Relaxed structures: Fm-3m TiN(100) on I4/mmm TiAl3(001)

8 cells of TiN(100) on 5 of TiAl3(001), with [010] along [120]; the film is strained by +0.8% and +0.8% in the plane and −0.1% along its normal. The learned potential PET-MAD placed the film on the substrate, for up to three pairs of terminations. DFT then relaxed up to 6 Å on each side of the interface, with the rest of the substrate held and the rest of the film rigid, and the same atoms of each slab alone.

The interface (45 Al, 48 N and 63 Ti atoms), relaxed in r2SCAN+rVV10:
156
Lattice="3.8156 7.6313 0 -7.6313 3.8156 0 0 0 38.4" pbc="T T F"
Al -3.816 1.908 7.442
Al 0 1.908 7.442
Al -5.726 3.818 7.442
Al -1.91 3.818 7.442
Al 1.906 3.818 7.442
Al -3.816 5.724 7.442
Al 0 5.724 7.442
Al -1.91 7.633 7.442
Al 1.906 7.633 7.442
Al -3.816 9.539 7.442
Al -1.908 1.907 9.54
Ti -7.63 3.814 9.482
Ti -3.815 3.814 9.482
Ti 0.001 3.814 9.482
Al -5.724 5.723 9.54
Al -1.908 5.723 9.54
Al 1.907 5.723 9.54
Ti -3.815 7.63 9.482
Ti 0.001 7.63 9.482
Al -1.908 9.539 9.54
Al -3.816 1.907 11.627
Al 0 1.907 11.627
Al -5.724 3.816 11.627
Al -1.909 3.816 11.627
Al 1.907 3.816 11.627
Al -3.816 5.723 11.627
Al 0 5.723 11.627
Al -1.909 7.632 11.627
Al 1.907 7.632 11.627
Al -3.816 9.538 11.627
Al -0.006 0.044 13.733
Ti -1.91 1.929 13.746
Al -3.86 3.81 13.733
Al 0.043 3.821 13.733
Ti -1.906 5.702 13.746
Ti 1.929 5.725 13.746
Al -3.811 7.587 13.733
Ti -1.93 9.537 13.746
Ti -5.724 5.723 13.764
Al -0.001 7.631 13.821
Al -1.909 3.815 15.617
Al -3.817 9.539 15.617
Al 0.045 2.012 15.93
Al -5.828 3.862 15.93
Al -3.863 5.62 15.93
Al 0.131 5.714 15.907
Al -1.918 7.5 15.907
Al -5.621 7.585 15.93
Al 1.916 7.763 15.908
Al -0.132 9.548 15.908
Al -1.964 2.396 17.771
Al -1.854 5.237 17.77
Al 2.394 5.778 17.771
Al -2.396 9.484 17.77
Ti -0.001 7.632 18.143
Ti -0.335 0.512 18.267
Ti -4.33 3.483 18.268
Ti 0.51 4.148 18.267
Ti -3.485 7.12 18.267
Al -5.725 5.724 18.537
N -0.002 7.632 20.244
N -0.886 0.866 20.331
N -4.683 2.932 20.331
N 0.863 4.7 20.331
N -2.934 6.766 20.331
Ti -2.827 1.917 20.413
Ti -0.993 5.714 20.413
Ti 1.915 6.641 20.413
Ti -1.92 8.622 20.413
Ti -0.057 2.767 20.493
Ti -6.584 3.762 20.493
N -1.91 3.816 20.49
Ti -3.763 4.865 20.493
Ti -4.867 7.687 20.493
N -3.818 9.54 20.489
N -5.725 5.724 20.585
Ti -0.002 7.632 22.433
Ti -0.936 0.924 22.487
N -2.864 1.888 22.488
N -0.004 2.85 22.545
Ti -4.741 2.883 22.487
N -6.668 3.814 22.545
Ti -1.91 3.816 22.537
Ti 0.921 4.749 22.487
N -3.816 4.782 22.544
N -0.956 5.744 22.489
Ti -2.885 6.708 22.487
N 1.885 6.678 22.489
N -4.784 7.634 22.544
N -1.89 8.585 22.488
Ti -3.818 9.54 22.537
Ti -5.725 5.724 22.564
N -0.952 0.943 24.628
Ti -2.861 1.928 24.603
N -4.76 2.866 24.628
Ti -0.067 2.872 24.628
Ti -6.689 3.751 24.628
N -1.91 3.816 24.646
Ti -3.752 4.76 24.628
N 0.941 4.766 24.628
Ti -0.958 5.704 24.603
N -2.867 6.689 24.628
Ti 1.926 6.675 24.603
N -0.002 7.631 24.61
Ti -4.761 7.697 24.628
Ti -1.93 8.588 24.603
N -3.817 9.539 24.646
N -5.726 5.724 24.659
Ti -0.957 0.955 26.742
N -2.862 1.909 26.714
Ti -4.773 2.863 26.742
N 0 2.863 26.714
N -6.678 3.817 26.714
Ti -1.911 3.817 26.742
N -3.816 4.771 26.714
Ti 0.951 4.771 26.742
Ti -5.727 5.725 26.742
N -0.954 5.725 26.714
Ti -2.865 6.679 26.742
N 1.907 6.678 26.714
N -4.77 7.632 26.714
Ti -0.003 7.633 26.742
N -1.908 8.586 26.714
Ti -3.819 9.54 26.742
N -0.955 0.954 28.837
Ti -2.864 1.908 28.817
N -4.77 2.862 28.837
Ti -0.002 2.862 28.817
Ti -6.68 3.815 28.817
N -1.909 3.816 28.837
Ti -3.818 4.769 28.817
N 0.953 4.77 28.837
N -5.724 5.724 28.837
Ti -0.956 5.723 28.817
N -2.862 6.678 28.837
Ti 1.906 6.677 28.817
Ti -4.772 7.631 28.817
N -0.001 7.632 28.837
Ti -1.91 8.585 28.817
N -3.816 9.539 28.837
Ti -0.954 0.953 30.81
Ti -4.77 2.861 30.81
Ti -1.908 3.815 30.81
Ti 0.954 4.769 30.81
Ti -5.723 5.723 30.81
Ti -2.862 6.677 30.81
Ti 0 7.631 30.81
Ti -3.816 9.538 30.81
N -2.86 1.91 30.984
N 0.002 2.864 30.984
N -6.676 3.818 30.984
N -3.814 4.771 30.984
N -0.952 5.725 30.984
N 1.909 6.679 30.984
N -4.768 7.633 30.984
N -1.906 8.587 30.984

The strained slab of Fm-3m TiN(100) alone (48 N and 48 Ti atoms), relaxed in r2SCAN+rVV10:
96
Lattice="3.8156 7.6313 0 -7.6313 3.8156 0 0 0 24" pbc="T T F"
N -0.957 0.958 6.696
N -4.773 2.866 6.696
N -1.911 3.82 6.696
N 0.951 4.774 6.696
N -5.727 5.727 6.696
N -2.865 6.681 6.696
N -0.003 7.635 6.696
N -3.819 9.543 6.696
Ti -2.866 1.912 6.854
Ti -0.004 2.865 6.854
Ti -6.68 3.819 6.854
Ti -3.819 4.774 6.854
Ti -0.956 5.728 6.854
Ti 1.905 6.682 6.854
Ti -4.773 7.636 6.854
Ti -1.911 8.589 6.854
N -2.865 1.912 8.824
N -0.003 2.866 8.824
N -6.681 3.82 8.824
N -3.819 4.774 8.824
N -0.957 5.728 8.824
N 1.904 6.682 8.824
N -4.773 7.635 8.824
N -1.911 8.589 8.824
Ti -0.957 0.959 8.877
Ti -4.772 2.866 8.877
Ti -1.911 3.819 8.877
Ti 0.951 4.773 8.877
Ti -5.727 5.728 8.877
Ti -2.865 6.681 8.877
Ti -0.003 7.636 8.877
Ti -3.819 9.543 8.877
Ti -2.865 1.912 10.93
Ti -0.004 2.866 10.93
Ti -6.681 3.819 10.93
Ti -3.818 4.774 10.93
Ti -0.957 5.727 10.93
Ti 1.905 6.681 10.93
Ti -4.773 7.636 10.93
Ti -1.911 8.589 10.93
N -0.957 0.958 10.976
N -4.773 2.866 10.976
N -1.911 3.82 10.976
N 0.95 4.774 10.976
N -5.727 5.728 10.976
N -2.865 6.682 10.976
N -0.003 7.635 10.976
N -3.819 9.543 10.976
N -2.863 1.912 13.042
N -0.002 2.866 13.042
N -6.679 3.82 13.042
N -3.817 4.774 13.042
N -0.956 5.728 13.042
N 1.906 6.681 13.042
N -4.771 7.635 13.042
N -1.909 8.589 13.042
Ti -0.958 0.958 13.07
Ti -4.774 2.866 13.07
Ti -1.912 3.82 13.07
Ti 0.95 4.774 13.07
Ti -5.728 5.728 13.07
Ti -2.866 6.682 13.07
Ti -0.004 7.636 13.07
Ti -3.82 9.543 13.07
Ti -2.865 1.911 15.145
Ti -0.003 2.865 15.145
Ti -6.681 3.818 15.145
Ti -3.819 4.772 15.145
Ti -0.957 5.726 15.145
Ti 1.904 6.68 15.145
Ti -4.773 7.634 15.145
Ti -1.911 8.588 15.145
N -0.956 0.957 15.165
N -4.771 2.865 15.165
N -1.91 3.819 15.165
N 0.952 4.773 15.165
N -5.725 5.727 15.165
N -2.864 6.681 15.165
N -0.002 7.635 15.165
N -3.818 9.543 15.165
Ti -0.955 0.956 17.138
Ti -4.771 2.864 17.138
Ti -1.909 3.818 17.138
Ti 0.953 4.772 17.138
Ti -5.725 5.726 17.138
Ti -2.863 6.68 17.138
Ti -0.001 7.634 17.138
Ti -3.817 9.541 17.138
N -2.861 1.913 17.312
N 0 2.867 17.312
N -6.677 3.821 17.312
N -3.815 4.774 17.312
N -0.954 5.728 17.312
N 1.908 6.682 17.312
N -4.769 7.636 17.312
N -1.907 8.59 17.312

The interface (45 Al, 48 N and 63 Ti atoms), relaxed in r2SCAN+rVV10:
156
Lattice="3.8156 7.6313 0 -7.6313 3.8156 0 0 0 38.4" pbc="T T F"
Al -3.818 3.811 7.324
Al -0.002 3.811 7.324
Al -3.818 7.626 7.324
Al -0.002 7.627 7.324
Al 3.814 7.626 7.324
Ti -1.91 1.902 7.429
Ti -5.726 5.718 7.429
Ti -1.91 5.718 7.429
Ti 1.906 5.718 7.429
Ti -1.91 9.534 7.429
Al -3.817 1.909 9.474
Al -0.001 1.909 9.474
Al -5.727 3.814 9.474
Al -1.912 3.814 9.474
Al 1.904 3.814 9.474
Al -3.817 5.724 9.474
Al -0.001 5.724 9.474
Al -1.912 7.63 9.474
Al 1.904 7.63 9.474
Al -3.817 9.54 9.474
Al -1.909 1.908 11.612
Al -5.725 5.723 11.612
Al -1.909 5.723 11.612
Al 1.906 5.723 11.612
Al -1.909 9.539 11.612
Ti 0 0 11.676
Ti -3.816 3.816 11.676
Ti 0 3.816 11.676
Ti -3.816 7.631 11.676
Ti 0 7.631 11.676
Al -3.819 1.914 13.783
Al -0.001 1.907 13.79
Al -5.717 3.818 13.783
Al -1.915 3.813 13.783
Al -3.813 5.717 13.783
Al -0.004 5.719 13.773
Al -5.719 7.628 13.773
Al -1.908 7.631 13.79
Al 1.903 7.635 13.773
Al -3.812 9.543 13.773
Al -3.816 3.815 15.87
Al -0.011 3.825 15.857
Ti 1.908 5.723 15.853
Al -3.825 7.62 15.857
Al 0.009 7.642 15.857
Al -3.805 11.437 15.857
Ti -1.879 1.895 15.954
Ti -5.753 5.736 15.954
Ti -1.895 5.753 15.955
Ti -1.921 9.51 15.954
Al -3.757 1.928 17.915
Al -5.703 3.756 17.914
Al -1.928 3.874 17.916
Al 1.912 3.865 17.874
Al -3.876 5.703 17.916
Al 0.051 5.718 17.874
Al 1.903 7.581 17.875
Al -3.865 9.544 17.875
Al 0.001 1.907 18.309
Al -1.906 7.63 18.309
N 0.003 1.904 20.373
N -1.905 7.627 20.373
Ti 0.905 3.852 20.535
Ti 0.044 6.725 20.535
Ti 2.917 7.586 20.534
Ti -3.853 8.529 20.534
Ti -1.972 2.858 20.551
N -3.813 3.811 20.63
Ti -5.653 4.764 20.551
N -0.95 4.792 20.562
Ti -2.859 5.652 20.551
N 1.911 5.719 20.589
N -4.794 6.674 20.562
N 0.984 8.58 20.562
Ti -0.95 9.601 20.552
N -2.86 10.461 20.562
Ti 0.003 1.903 22.618
N -1.909 2.865 22.606
N 0.956 3.816 22.612
N -5.715 4.757 22.606
Ti -0.926 4.78 22.63
N -2.867 5.714 22.606
Ti 1.912 5.719 22.638
Ti -4.782 6.697 22.629
N 0.008 6.674 22.612
Ti -1.905 7.627 22.618
N 2.866 7.622 22.612
N -3.817 8.58 22.612
Ti 0.974 8.556 22.63
N -0.943 9.539 22.607
Ti -2.884 10.474 22.629
Ti -3.812 3.811 22.672
N 0.003 1.903 24.746
Ti -1.882 2.829 24.727
Ti 0.917 3.772 24.723
Ti -5.743 4.793 24.727
Ti -2.83 5.742 24.727
Ti -0.036 6.713 24.723
N -1.905 7.627 24.746
Ti 2.906 7.665 24.724
Ti -3.773 8.54 24.723
Ti -0.978 9.511 24.727
N -3.812 3.811 24.779
N -0.95 4.765 24.759
N 1.911 5.719 24.77
N -4.766 6.673 24.759
N 0.957 8.58 24.759
N -2.859 10.488 24.759
N -1.903 2.857 26.834
N 0.959 3.81 26.834
N -5.719 4.764 26.834
N -2.857 5.718 26.834
N 0.005 6.672 26.834
N 2.866 7.626 26.834
N -3.811 8.58 26.834
N -0.949 9.534 26.834
Ti 0.002 1.903 26.863
Ti -3.814 3.811 26.863
Ti -0.952 4.765 26.863
Ti 1.91 5.718 26.863
Ti -4.768 6.672 26.863
Ti -1.906 7.626 26.863
Ti 0.956 8.58 26.863
Ti -2.86 10.488 26.863
Ti -1.905 2.855 28.938
Ti 0.957 3.809 28.938
Ti -5.721 4.763 28.938
Ti -2.859 5.717 28.938
Ti 0.003 6.671 28.938
Ti 2.865 7.625 28.938
Ti -3.813 8.579 28.938
Ti -0.951 9.533 28.938
N 0.004 1.902 28.958
N -3.811 3.81 28.958
N -0.95 4.764 28.958
N 1.912 5.717 28.958
N -4.765 6.671 28.958
N -1.903 7.625 28.958
N 0.958 8.579 28.958
N -2.857 10.487 28.958
Ti 0.005 1.901 30.931
Ti -3.811 3.809 30.931
Ti -0.949 4.763 30.931
Ti 1.913 5.716 30.931
Ti -4.764 6.67 30.931
Ti -1.903 7.624 30.931
Ti 0.959 8.578 30.931
Ti -2.857 10.486 30.931
N -1.901 2.857 31.105
N 0.961 3.811 31.105
N -5.717 4.765 31.105
N -2.855 5.719 31.105
N 0.007 6.673 31.105
N 2.868 7.627 31.105
N -3.809 8.581 31.105
N -0.947 9.535 31.105
